Relaxed point defects in ZnGeO3 (R-3)

Each is one defect in a periodic cell, named by the atoms that it adds and removes. Nearby atoms may have rearranged, and its site needn't be the most stable one. Unless it was free, the lattice is the bulk crystal's, which may come from another functional.

One interstitial Cu atom (CuGe16O48Zn16, charge +3, atomic moments summing to 1.9 μB), loosely relaxed in r2SCAN:
81
Lattice="-4.9664 -8.602 0 -9.9327 0 0 -4.9664 -2.8673 -9.2344" pbc="T T T"
Ge -14.891 -8.592 -9.07
Ge -9.912 -8.611 -9.098
Ge -9.923 -5.725 -9.055
Ge -12.431 -4.293 -9.1
Ge -7.429 -4.27 -9.098
O -13.91 -9.916 -8.178
O -8.927 -9.912 -8.199
O -16.527 -8.775 -8.178
O -11.55 -8.74 -8.237
O -14.233 -7.08 -8.178
O -6.494 -5.623 -8.236
O -14.049 -4.493 -8.201
O -11.727 -2.806 -8.237
O -6.795 -2.766 -8.199
O -9.285 -7.153 -8.089
O -11.477 -5.561 -8.089
O -9.005 -4.455 -8.092
Zn -4.955 -2.857 -7.615
Zn -12.419 -7.182 -7.364
Zn -7.411 -7.154 -7.363
Zn -9.943 -2.832 -7.361
Zn -17.359 -10.001 -6.498
Zn -12.437 -10.029 -6.498
Zn -14.876 -5.755 -6.499
Zn -9.925 -5.727 -6.248
O -10.562 -10.033 -5.772
O -5.877 -4.129 -5.77
O -13.337 -3.021 -5.773
O -15.547 -10.106 -5.682
O -13.256 -8.41 -5.685
O -15.873 -7.271 -5.683
O -10.922 -7.273 -5.661
O -8.087 -5.818 -5.662
O -10.766 -4.093 -5.66
O -8.298 -8.446 -5.624
O -13.09 -5.779 -5.626
O -8.388 -2.959 -5.626
Ge -14.891 -8.593 -4.791
Ge -9.936 -8.575 -4.763
Ge -12.385 -4.292 -4.763
Ge -7.454 -4.313 -4.764
Ge -4.959 -2.859 -4.807
Ge -12.413 -7.164 -4.46
Ge -7.439 -7.163 -4.459
Ge -9.927 -2.857 -4.458
O -4.119 -4.144 -3.582
O -6.484 -2.94 -3.586
O -4.266 -1.492 -3.582
O -11.402 -8.496 -3.542
O -6.437 -8.428 -3.548
O -14.008 -7.393 -3.548
O -9.071 -7.37 -3.533
O -11.777 -5.644 -3.536
O -6.788 -5.621 -3.542
O -8.924 -4.163 -3.533
O -11.584 -3.061 -3.539
O -9.329 -1.355 -3.548
Zn -4.958 -5.84 -2.82
Zn -9.924 -5.724 -2.782
Zn -7.541 -1.367 -2.819
Zn -2.378 -1.367 -2.824
Cu -4.959 -2.859 -2.313
Zn -14.893 -8.596 -1.844
Zn -9.928 -8.479 -1.807
Zn -7.536 -4.352 -1.805
Zn -12.309 -4.35 -1.81
O -13.04 -8.675 -1.092
O -8.096 -8.697 -1.086
O -10.809 -6.925 -1.077
O -5.813 -6.949 -1.092
O -8.446 -5.89 -1.078
O -13.413 -5.822 -1.087
O -10.521 -4.362 -1.079
O -8.265 -2.658 -1.09
O -10.925 -1.556 -1.095
O -5.65 -4.226 -1.043
O -3.432 -2.777 -1.042
O -5.799 -1.573 -1.045
Ge -12.405 -7.155 -0.167
Ge -7.445 -7.156 -0.167
Ge -9.921 -2.861 -0.17

One interstitial Cu atom (CuGe16O48Zn16, charge +2, atomic moments summing to 1 μB), loosely relaxed in r2SCAN:
81
Lattice="-4.9664 -8.602 0 -9.9327 0 0 -4.9664 -2.8673 -9.2344" pbc="T T T"
Ge -14.892 -8.609 -9.076
Ge -9.939 -8.626 -9.082
Ge -9.914 -5.764 -9.076
Ge -12.407 -4.307 -9.111
Ge -7.446 -4.314 -9.096
O -13.928 -9.937 -8.181
O -8.937 -9.933 -8.197
O -16.53 -8.785 -8.186
O -11.571 -8.799 -8.194
O -14.224 -7.101 -8.182
O -6.468 -5.633 -8.203
O -14.03 -4.504 -8.209
O -11.735 -2.813 -8.225
O -6.805 -2.806 -8.196
O -9.293 -7.171 -8.057
O -11.471 -5.577 -8.09
O -9.024 -4.481 -8.08
Zn -4.964 -2.88 -7.582
Zn -12.414 -7.194 -7.363
Zn -7.419 -7.165 -7.36
Zn -9.945 -2.854 -7.36
Zn -17.382 -10.012 -6.493
Zn -12.446 -10.041 -6.496
Zn -14.885 -5.75 -6.496
Zn -9.935 -5.724 -6.273
O -10.571 -10.035 -5.8
O -5.874 -4.123 -5.777
O -13.359 -3.027 -5.767
O -15.572 -10.105 -5.675
O -13.267 -8.421 -5.671
O -8.293 -8.406 -5.662
O -15.869 -7.269 -5.676
O -10.927 -7.273 -5.66
O -8.093 -5.798 -5.661
O -8.429 -2.971 -5.654
O -13.095 -5.791 -5.631
O -10.8 -4.1 -5.648
Ge -14.904 -8.597 -4.78
Ge -9.925 -8.58 -4.774
Ge -7.452 -4.291 -4.761
Ge -4.984 -2.841 -4.781
Ge -12.423 -4.297 -4.746
Ge -12.417 -7.17 -4.456
Ge -7.439 -7.145 -4.463
Ge -9.948 -2.86 -4.46
O -4.264 -1.413 -3.669
O -4.127 -4.124 -3.557
O -6.554 -2.95 -3.645
O -11.412 -8.496 -3.546
O -6.456 -8.435 -3.547
O -14.019 -7.391 -3.542
O -9.072 -7.353 -3.549
O -11.791 -5.648 -3.529
O -6.786 -5.62 -3.537
O -8.944 -4.163 -3.539
O -11.599 -3.063 -3.534
O -9.336 -1.36 -3.547
Zn -4.964 -5.831 -2.789
Zn -9.931 -5.726 -2.786
Zn -7.536 -1.385 -2.832
Zn -2.42 -1.375 -2.815
Cu -4.966 -2.869 -2.311
Zn -14.899 -8.613 -1.836
Zn -9.933 -8.507 -1.832
Zn -12.327 -4.352 -1.793
Zn -7.512 -4.361 -1.807
O -13.039 -8.69 -1.094
O -8.11 -8.719 -1.085
O -5.825 -6.986 -1.073
O -10.811 -6.947 -1.081
O -8.442 -5.904 -1.075
O -13.418 -5.842 -1.076
O -10.527 -4.377 -1.076
O -8.265 -2.673 -1.089
O -10.92 -1.574 -1.083
O -5.805 -1.613 -1.066
O -5.667 -4.324 -0.953
O -3.377 -2.787 -0.977
Ge -12.414 -7.169 -0.166
Ge -7.458 -7.193 -0.159
Ge -9.916 -2.877 -0.162

One interstitial Cu atom (CuGe38O114Zn38, charge +1), loosely relaxed in r2SCAN:
191
Lattice="7.4495 10.0356 4.6172 12.4159 -1.4337 -4.6172 -4.9664 11.4693 -4.6172" pbc="T T T"
O 8.307 8.423 -8.172
O 5.625 10.11 -8.176
O 8.426 11.6 -8.166
Zn 7.456 10.043 -7.39
Zn 7.451 7.174 -6.452
Zn 4.971 11.479 -6.457
Zn 9.93 11.461 -6.451
O 9.075 4.479 -5.678
O 6.479 5.616 -5.682
O 11.425 5.617 -5.697
O 4.326 7.101 -5.667
O 9.277 7.103 -5.68
O 1.621 8.8 -5.667
O 6.597 8.796 -5.683
O 11.562 8.784 -5.668
O 3.995 9.93 -5.674
O 8.96 9.917 -5.677
O 1.829 11.407 -5.682
O 6.8 11.399 -5.677
O 11.76 11.4 -5.68
O 4.105 13.091 -5.683
O 9.073 13.096 -5.679
O 6.466 14.195 -5.678
O 11.418 14.236 -5.68
O 9.21 15.73 -5.564
Ge 7.45 4.299 -4.763
Ge 12.399 4.301 -4.783
Ge -0.015 8.607 -4.765
Ge 4.977 8.614 -4.765
Ge 9.928 8.604 -4.759
Ge 2.484 12.906 -4.763
Ge 7.447 12.893 -4.751
Ge 12.411 12.902 -4.766
Ge 12.412 1.438 -4.471
Ge 4.981 5.732 -4.468
Ge 9.923 5.733 -4.482
Ge -2.486 10.039 -4.473
Ge 7.452 10.036 -4.47
Ge 12.42 10.035 -4.471
Ge 2.48 10.051 -4.469
Ge 4.963 14.334 -4.476
Ge 9.932 17.205 -4.521
Ge 12.433 18.638 -4.452
Ge 9.923 14.322 -4.449
O 13.264 5.623 -3.668
O 8.424 0.116 -3.568
O 10.786 1.251 -3.558
O 8.102 2.934 -3.557
O 13.071 2.963 -3.554
O 5.948 4.419 -3.551
O 10.913 4.427 -3.554
O 3.345 5.539 -3.567
O 8.305 5.546 -3.557
O 0.641 7.238 -3.568
O 5.629 7.241 -3.561
O 10.561 7.233 -3.556
O -1.514 8.722 -3.553
O 3.464 8.73 -3.568
O 8.422 8.722 -3.552
O 13.413 8.702 -3.555
O 0.849 9.857 -3.561
O 5.826 9.854 -3.552
O -1.834 11.535 -3.553
O 3.132 11.545 -3.551
O 8.109 11.533 -3.555
O 13.071 11.536 -3.557
O 0.977 13.021 -3.557
O 5.936 13.021 -3.554
O 10.907 13.011 -3.557
O -1.613 14.133 -3.556
O 3.341 14.153 -3.557
O 13.269 14.151 -3.568
O 5.62 15.84 -3.566
O 15.554 15.835 -3.552
O 10.798 9.841 -3.549
O 8.297 14.136 -3.535
O 10.574 15.798 -3.461
O 13.406 17.322 -3.536
O 8.393 17.353 -3.461
O 10.83 18.463 -3.463
Zn 2.484 7.168 -2.903
Zn 14.901 2.805 -2.785
Zn 4.969 2.872 -2.775
Zn 9.927 2.867 -2.787
Zn -2.487 7.165 -2.774
Zn 7.454 7.167 -2.775
Zn 12.359 7.199 -2.784
Zn -0.004 11.473 -2.781
Zn 4.963 11.477 -2.778
Zn 9.937 11.457 -2.767
Zn 14.898 11.473 -2.779
Zn 2.491 15.765 -2.778
Zn 7.432 15.753 -2.753
Zn 9.927 20.093 -2.75
Zn 12.44 15.764 -2.748
Cu 14.899 5.728 -2.308
Zn 2.49 4.279 -1.867
Zn -0.021 8.604 -1.867
Zn 4.983 8.618 -1.867
Zn 17.377 12.897 -1.853
Zn 4.961 0.001 -1.843
Zn 7.462 4.299 -1.844
Zn 12.357 4.268 -1.828
Zn 9.927 8.605 -1.837
Zn 14.892 8.666 -1.836
Zn 2.478 12.909 -1.846
Zn 7.452 12.901 -1.839
Zn 12.416 12.901 -1.84
Zn 0.058 17.175 -1.826
Zn 4.961 17.206 -1.835
Zn 9.933 17.207 -1.714
O 1.585 5.91 -1.155
O 4.023 7.019 -1.155
O 1.843 8.575 -1.157
O 4.108 1.615 -1.063
O 1.508 2.753 -1.051
O 6.481 2.753 -1.061
O -0.659 4.228 -1.061
O 4.322 4.218 -1.08
O 9.294 4.238 -1.069
O 6.601 5.917 -1.058
O 11.584 5.933 -1.062
O 8.959 7.054 -1.06
O 11.771 8.534 -1.062
O 16.723 8.506 -1.064
O 4.119 10.236 -1.082
O 9.076 10.218 -1.06
O 14.027 10.241 -1.061
O 16.405 11.342 -1.07
O 1.507 11.358 -1.061
O 6.481 11.353 -1.064
O 11.438 11.352 -1.061
O 4.308 12.839 -1.062
O 9.283 12.828 -1.066
O 14.247 12.839 -1.066
O 1.617 14.53 -1.068
O 6.589 14.52 -1.064
O 11.567 14.517 -1.056
O 3.993 15.65 -1.064
O 1.856 17.139 -1.059
O 6.788 17.134 -1.056
O 4.109 18.827 -1.059
O 6.467 19.955 -1.066
O 16.533 5.849 -0.95
O 13.981 7.094 -0.951
O 6.795 8.531 -1.05
O 8.952 15.644 -1.05
Ge 4.975 5.719 -0.165
Ge 2.493 10.051 -0.168
Ge 2.483 1.43 -0.142
Ge 9.934 5.74 -0.146
Ge 2.484 7.169 -0.095
Ge 7.453 10.038 -0.144
Ge 12.409 10.045 -0.135
Ge 17.383 10.032 -0.15
Ge 4.963 14.336 -0.146
Ge 9.935 14.323 -0.148
Ge 2.492 18.64 -0.132
Ge 4.973 2.86 0.136
Ge 7.447 7.164 0.149
Ge 4.97 11.478 0.133
Ge 9.931 11.467 0.145
Ge 14.898 11.475 0.141
Ge 2.487 15.768 0.143
Ge 7.438 15.761 0.148
Ge 12.407 7.186 0.167
O 3.399 5.809 0.949
O 3.202 8.642 0.949
O 5.61 4.37 1.064
O 8.422 5.85 1.063
O 5.797 6.972 1.065
O 10.782 6.988 1.061
O 8.09 8.667 1.069
O 13.061 8.687 1.08
O 5.95 10.176 1.06
O 10.9 10.151 1.061
O 3.343 11.276 1.061
O 8.31 11.283 1.064
O 13.273 11.292 1.062
O 5.617 12.973 1.059
O 10.585 12.967 1.064
O 8.421 14.445 1.056
O 3.454 14.453 1.06
O 5.817 15.58 1.065
Zn 5.019 8.638 1.832
Zn 9.922 8.605 1.845
Zn 7.448 12.898 1.836
Zn 7.455 10.037 2.779
O 6.47 8.477 3.555
O 9.278 9.971 3.556
O 6.594 11.653 3.554

One interstitial Li atom (Ge38LiO114Zn38, charge +1), loosely relaxed in r2SCAN:
191
Lattice="7.4495 10.0356 4.6172 12.4159 -1.4337 -4.6172 -4.9664 11.4693 -4.6172" pbc="T T T"
O 8.298 8.421 -8.176
O 5.621 10.101 -8.183
O 8.425 11.595 -8.169
Zn 7.449 10.043 -7.391
Zn 7.454 7.17 -6.459
Zn 4.969 11.476 -6.46
Zn 9.932 11.469 -6.458
O 9.084 4.483 -5.676
O 6.48 5.616 -5.68
O 11.453 5.623 -5.667
O 4.322 7.1 -5.67
O 9.284 7.1 -5.681
O 1.623 8.797 -5.669
O 6.597 8.792 -5.685
O 11.561 8.788 -5.672
O 3.993 9.927 -5.674
O 8.962 9.921 -5.68
O 1.828 11.407 -5.678
O 6.8 11.403 -5.679
O 11.762 11.401 -5.681
O 4.106 13.09 -5.677
O 9.075 13.109 -5.692
O 6.468 14.204 -5.681
O 11.434 14.234 -5.685
O 9.281 15.769 -5.654
Ge 7.454 4.299 -4.76
Ge 12.414 4.301 -4.753
Ge -0.013 8.607 -4.766
Ge 4.977 8.611 -4.766
Ge 9.929 8.605 -4.761
Ge 2.482 12.909 -4.76
Ge 7.451 12.901 -4.758
Ge 12.413 12.901 -4.764
Ge 9.933 17.204 -4.564
Ge 12.413 1.436 -4.471
Ge 4.978 5.73 -4.469
Ge 9.932 5.733 -4.476
Ge -2.489 10.039 -4.476
Ge 2.481 10.05 -4.467
Ge 7.454 10.04 -4.474
Ge 12.419 10.037 -4.472
Ge 4.963 14.336 -4.473
Ge 9.932 14.335 -4.481
Ge 12.419 18.638 -4.481
O 8.424 0.116 -3.563
O 10.787 1.25 -3.555
O 8.105 2.934 -3.555
O 3.343 5.541 -3.565
O 8.309 5.548 -3.555
O 13.331 5.582 -3.58
O 0.644 7.238 -3.564
O 5.626 7.24 -3.559
O 10.569 7.236 -3.553
O -1.515 8.722 -3.555
O 3.463 8.727 -3.564
O 8.422 8.723 -3.557
O 10.795 9.845 -3.552
O 0.85 9.856 -3.559
O 5.827 9.856 -3.555
O -1.832 11.535 -3.558
O 8.11 11.542 -3.558
O 13.07 11.538 -3.555
O 0.974 13.025 -3.555
O 5.944 13.025 -3.553
O 10.903 13.02 -3.567
O -1.617 14.138 -3.554
O 3.339 14.156 -3.555
O 8.307 14.163 -3.567
O 13.271 14.151 -3.564
O 5.62 15.84 -3.562
O 15.547 15.84 -3.554
O 13.379 17.316 -3.567
O 13.077 2.95 -3.55
O 5.946 4.417 -3.55
O 10.924 4.431 -3.542
O 13.398 8.706 -3.55
O 3.135 11.544 -3.549
O 10.578 15.805 -3.493
O 8.399 17.344 -3.492
O 10.822 18.462 -3.493
Zn 2.484 7.169 -2.878
Zn 14.916 2.833 -2.8
Zn 4.971 2.863 -2.776
Zn 9.931 2.87 -2.776
Zn -2.49 7.167 -2.775
Zn 7.454 7.168 -2.773
Zn 12.377 7.174 -2.801
Zn -0.002 11.474 -2.775
Zn 4.968 11.478 -2.774
Zn 9.94 11.466 -2.774
Zn 14.901 11.471 -2.777
Zn 2.482 15.769 -2.777
Zn 7.434 15.759 -2.75
Zn 12.433 15.762 -2.752
Zn 9.932 20.09 -2.749
Li 14.895 5.737 -2.308
Zn 2.485 4.282 -1.867
Zn -0.018 8.61 -1.866
Zn 4.982 8.615 -1.867
Zn 4.962 0.003 -1.842
Zn 7.454 4.305 -1.844
Zn 12.392 4.269 -1.816
Zn 9.934 8.602 -1.841
Zn 14.882 8.639 -1.816
Zn 2.477 12.906 -1.843
Zn 7.45 12.898 -1.843
Zn 12.419 12.898 -1.843
Zn 17.384 12.897 -1.843
Zn 0.04 17.201 -1.817
Zn 4.961 17.204 -1.843
Zn 9.932 17.205 -1.739
O 4.108 1.624 -1.064
O 1.508 2.752 -1.055
O 6.475 2.759 -1.059
O -0.654 4.236 -1.051
O 4.304 4.24 -1.051
O 9.287 4.236 -1.066
O 1.595 5.91 -1.124
O 6.592 5.917 -1.051
O 11.576 5.92 -1.067
O 4.017 7.029 -1.124
O 8.959 7.052 -1.063
O 6.796 8.532 -1.055
O 11.782 8.525 -1.075
O 16.721 8.52 -1.067
O 1.837 8.567 -1.124
O 4.109 10.21 -1.05
O 9.078 10.216 -1.063
O 14.033 10.235 -1.064
O 6.473 11.348 -1.064
O 11.442 11.348 -1.062
O 16.407 11.344 -1.066
O 1.512 11.352 -1.051
O 4.306 12.83 -1.059
O 9.282 12.828 -1.068
O 14.248 12.838 -1.061
O 1.621 14.527 -1.067
O 6.589 14.518 -1.062
O 11.565 14.517 -1.058
O 3.994 15.65 -1.061
O 8.953 15.645 -1.053
O 1.848 17.138 -1.064
O 6.79 17.133 -1.058
O 4.107 18.825 -1.062
O 6.469 19.955 -1.069
O 16.467 5.888 -1.037
O 13.982 7.016 -1.037
Ge 2.482 1.43 -0.144
Ge 4.967 5.734 -0.137
Ge 9.933 5.738 -0.146
Ge 2.483 7.168 -0.053
Ge 2.484 10.038 -0.137
Ge 7.454 10.037 -0.145
Ge 12.413 10.035 -0.141
Ge 17.385 10.034 -0.146
Ge 4.962 14.333 -0.143
Ge 9.935 14.323 -0.149
Ge 2.484 18.641 -0.141
Ge 4.969 2.868 0.14
Ge 7.45 7.165 0.146
Ge 12.415 7.169 0.137
Ge 4.965 11.471 0.141
Ge 9.934 11.463 0.142
Ge 14.9 11.474 0.144
Ge 2.486 15.768 0.143
Ge 7.439 15.762 0.15
O 3.401 5.888 1.037
O 3.133 8.604 1.037
O 5.6 4.378 1.074
O 8.423 5.851 1.063
O 5.807 6.984 1.067
O 10.791 6.986 1.051
O 8.095 8.667 1.065
O 13.08 8.663 1.05
O 10.907 10.144 1.059
O 5.948 10.167 1.063
O 3.341 11.264 1.075
O 8.309 11.283 1.059
O 13.274 11.28 1.063
O 5.616 12.969 1.062
O 10.587 12.965 1.062
O 8.423 14.446 1.058
O 3.454 14.452 1.062
O 5.818 15.581 1.068
Zn 4.987 8.633 1.816
Zn 9.928 8.597 1.842
Zn 7.448 12.898 1.842
Zn 7.45 10.034 2.775
O 6.458 8.473 3.542
O 9.276 9.97 3.554
O 6.594 11.654 3.554

One interstitial Mg atom (Ge16MgO48Zn16, charge +2), loosely relaxed in r2SCAN:
81
Lattice="-4.9664 -8.602 0 -9.9327 0 0 -4.9664 -2.8673 -9.2344" pbc="T T T"
Ge -14.898 -8.603 -9.072
Ge -9.941 -8.599 -9.111
Ge -9.93 -5.735 -9.06
Ge -12.406 -4.295 -9.111
Ge -7.446 -4.313 -9.11
O -13.924 -9.932 -8.178
O -8.949 -9.909 -8.208
O -16.533 -8.776 -8.177
O -11.566 -8.776 -8.217
O -14.229 -7.097 -8.179
O -6.477 -5.631 -8.215
O -14.036 -4.497 -8.208
O -11.749 -2.796 -8.215
O -6.806 -2.798 -8.208
O -9.294 -7.157 -8.075
O -11.48 -5.575 -8.075
O -9.017 -4.47 -8.076
Zn -4.964 -2.867 -7.62
Zn -12.416 -7.197 -7.361
Zn -7.422 -7.157 -7.36
Zn -9.954 -2.848 -7.361
Zn -17.38 -10.009 -6.494
Zn -12.442 -10.049 -6.495
Zn -14.876 -5.756 -6.495
Zn -9.934 -5.737 -6.238
O -10.57 -10.049 -5.782
O -5.881 -4.135 -5.781
O -13.351 -3.029 -5.784
O -15.567 -10.109 -5.678
O -13.263 -8.43 -5.678
O -15.871 -7.274 -5.678
O -8.298 -8.429 -5.641
O -10.915 -7.297 -5.648
O -13.081 -5.809 -5.642
O -8.092 -5.806 -5.648
O -10.794 -4.107 -5.649
O -8.422 -2.973 -5.642
Ge -14.899 -8.603 -4.783
Ge -4.968 -2.87 -4.798
Ge -9.922 -8.607 -4.745
Ge -12.424 -4.309 -4.747
Ge -7.451 -4.291 -4.747
Ge -12.41 -7.183 -4.458
Ge -7.443 -7.158 -4.458
Ge -9.948 -2.868 -4.459
O -4.089 -4.151 -3.607
O -6.514 -2.984 -3.609
O -4.293 -1.467 -3.607
O -11.412 -8.512 -3.533
O -6.449 -8.438 -3.549
O -14.014 -7.399 -3.548
O -9.071 -7.372 -3.531
O -11.782 -5.662 -3.532
O -6.789 -5.629 -3.534
O -8.943 -4.169 -3.532
O -11.596 -3.064 -3.533
O -9.336 -1.367 -3.548
Zn -4.948 -5.827 -2.83
Zn -9.932 -5.734 -2.783
Zn -7.539 -1.405 -2.833
Zn -2.413 -1.371 -2.829
Mg -4.965 -2.868 -2.311
Zn -14.898 -8.605 -1.839
Zn -9.95 -8.511 -1.792
Zn -7.519 -4.366 -1.791
Zn -12.324 -4.333 -1.792
O -13.048 -8.676 -1.09
O -8.11 -8.71 -1.088
O -5.826 -6.967 -1.091
O -10.816 -6.939 -1.073
O -8.449 -5.901 -1.074
O -13.417 -5.827 -1.089
O -10.528 -4.37 -1.074
O -8.268 -2.673 -1.09
O -10.921 -1.567 -1.091
O -5.637 -4.27 -1.016
O -3.417 -2.754 -1.015
O -5.843 -1.585 -1.016
Ge -12.421 -7.156 -0.163
Ge -7.454 -7.181 -0.164
Ge -9.916 -2.868 -0.164

One interstitial Al atom (AlGe16O48Zn16, charge +3), loosely relaxed in r2SCAN:
81
Lattice="-4.9664 -8.602 0 -9.9327 0 0 -4.9664 -2.8673 -9.2344" pbc="T T T"
Ge -14.892 -8.597 -9.064
Ge -9.911 -8.613 -9.12
Ge -9.924 -5.729 -9.06
Ge -12.429 -4.301 -9.123
Ge -7.436 -4.275 -9.119
O -13.907 -9.918 -8.17
O -8.931 -9.916 -8.201
O -16.529 -8.786 -8.171
O -11.543 -8.739 -8.248
O -14.237 -7.082 -8.173
O -6.504 -5.623 -8.245
O -14.046 -4.497 -8.202
O -11.726 -2.821 -8.249
O -6.798 -2.774 -8.202
O -9.28 -7.156 -8.112
O -11.481 -5.573 -8.111
O -9.011 -4.458 -8.109
Zn -4.96 -2.863 -7.636
Zn -12.418 -7.192 -7.366
Zn -7.408 -7.154 -7.366
Zn -9.949 -2.834 -7.367
Zn -17.36 -9.995 -6.496
Zn -12.439 -10.03 -6.498
Zn -14.871 -5.75 -6.497
Zn -9.923 -5.723 -6.222
O -15.543 -10.104 -5.688
O -10.567 -10.03 -5.748
O -13.254 -8.4 -5.691
O -15.876 -7.268 -5.69
O -10.919 -7.271 -5.661
O -8.084 -5.81 -5.659
O -10.769 -4.087 -5.661
O -5.871 -4.125 -5.749
O -13.335 -3.01 -5.749
O -8.305 -8.449 -5.613
O -13.093 -5.764 -5.613
O -8.375 -2.958 -5.614
Ge -14.89 -8.589 -4.797
Ge -4.958 -2.854 -4.799
Ge -9.938 -8.572 -4.743
Ge -12.387 -4.285 -4.743
Ge -7.448 -4.308 -4.742
Ge -12.412 -7.154 -4.462
Ge -7.44 -7.16 -4.46
Ge -9.92 -2.853 -4.461
O -6.436 -8.428 -3.554
O -14.01 -7.387 -3.556
O -9.325 -1.349 -3.553
O -11.409 -8.485 -3.539
O -9.069 -7.366 -3.53
O -11.776 -5.639 -3.529
O -6.788 -5.627 -3.538
O -8.925 -4.16 -3.529
O -4.116 -4.088 -3.509
O -11.572 -3.054 -3.539
O -6.442 -2.963 -3.511
O -4.308 -1.511 -3.503
Zn -4.951 -5.83 -2.839
Zn -9.923 -5.722 -2.774
Zn -7.536 -1.373 -2.842
Zn -2.384 -1.364 -2.844
Al -4.957 -2.858 -2.312
Zn -14.894 -8.599 -1.852
Zn -9.933 -8.487 -1.796
Zn -7.53 -4.354 -1.786
Zn -12.313 -4.346 -1.79
O -13.04 -8.681 -1.102
O -8.097 -8.691 -1.089
O -5.814 -6.952 -1.099
O -10.806 -6.932 -1.071
O -8.447 -5.889 -1.073
O -13.406 -5.834 -1.09
O -10.525 -4.369 -1.074
O -5.607 -4.205 -1.119
O -3.474 -2.755 -1.112
O -8.277 -2.665 -1.09
O -10.927 -1.559 -1.099
O -5.8 -1.627 -1.113
Ge -12.405 -7.165 -0.167
Ge -7.443 -7.158 -0.168
Ge -9.927 -2.865 -0.168

One interstitial Al atom (AlGe16O48Zn16, charge +1), loosely relaxed in r2SCAN:
81
Lattice="-4.9664 -8.602 0 -9.9327 0 0 -4.9664 -2.8673 -9.2344" pbc="T T T"
Ge -14.944 -8.634 -9.088
Ge -9.945 -8.65 -9.059
Ge -12.487 -4.321 -9.086
Ge -7.534 -4.308 -9.094
O -13.955 -9.927 -8.193
O -16.558 -8.816 -8.172
O -11.596 -8.769 -8.242
O -14.307 -7.132 -8.175
O -9.342 -7.117 -8.226
O -11.509 -5.631 -8.191
O -6.569 -5.634 -8.173
O -11.802 -2.83 -8.185
O -6.856 -2.792 -8.197
O -8.983 -9.956 -8.141
O -14.107 -4.493 -8.129
O -9.138 -4.489 -8.138
Zn -12.48 -7.171 -7.431
Zn -7.496 -7.189 -7.413
Zn -5.04 -2.887 -7.431
Zn -9.978 -2.836 -7.382
Zn -12.358 -10.057 -6.501
Zn -17.391 -10.029 -6.473
Zn -14.935 -5.618 -6.384
Zn -9.883 -5.644 -6.415
O -10.481 -9.917 -5.771
O -13.213 -8.452 -5.768
O -8.183 -8.309 -5.761
O -10.844 -7.228 -5.78
O -5.949 -3.995 -5.812
O -15.584 -10.096 -5.68
O -15.761 -7.246 -5.666
O -13.092 -5.813 -5.687
O -8.017 -5.755 -5.695
O -10.841 -4.089 -5.707
O -13.322 -3.017 -5.666
O -8.479 -2.916 -5.7
Ge -14.837 -8.637 -4.811
Ge -9.79 -8.41 -4.816
Ge -7.507 -4.206 -4.835
Ge -12.424 -4.369 -4.709
Ge -12.331 -7.198 -4.584
Ge -4.825 -2.548 -4.593
Ge -7.307 -7.07 -4.497
Ge -9.999 -2.893 -4.479
O -11.674 -5.749 -3.652
O -9.081 -4.29 -3.663
O -9.064 -9.655 -3.621
O -11.319 -8.458 -3.626
O -13.844 -7.575 -3.608
O -8.939 -7.177 -3.634
O -6.536 -5.516 -3.574
O -9.338 -1.415 -3.551
O -6.37 -8.383 -3.537
O -11.616 -3.08 -3.531
O -3.863 -4.612 -3.281
O -7.023 -3.102 -3.309
Al -5.486 -3.943 -2.958
Zn -2.385 -1.367 -2.795
Zn -7.489 -1.266 -2.811
Zn -9.988 -5.794 -2.749
Zn -4.767 -6.281 -2.623
Zn -9.944 -8.645 -1.887
Zn -14.937 -8.78 -1.801
Zn -12.439 -4.292 -1.776
Zn -7.869 -4.247 -1.841
O -5.686 -4.293 -1.187
O -13.112 -8.686 -1.077
O -8.136 -8.674 -1.078
O -10.823 -7.023 -1.07
O -5.815 -7.036 -1.053
O -8.472 -5.887 -1.083
O -10.624 -4.394 -1.054
O -3.443 -2.677 -1.058
O -5.998 -1.561 -1.078
O -13.414 -5.893 -1.008
O -8.453 -2.639 -1.006
O -11.006 -1.61 -1.049
Ge -7.491 -7.182 -0.166
Ge -12.43 -7.211 -0.124
Ge -10.024 -2.893 -0.068
Ge -5.039 -2.848 -0.101
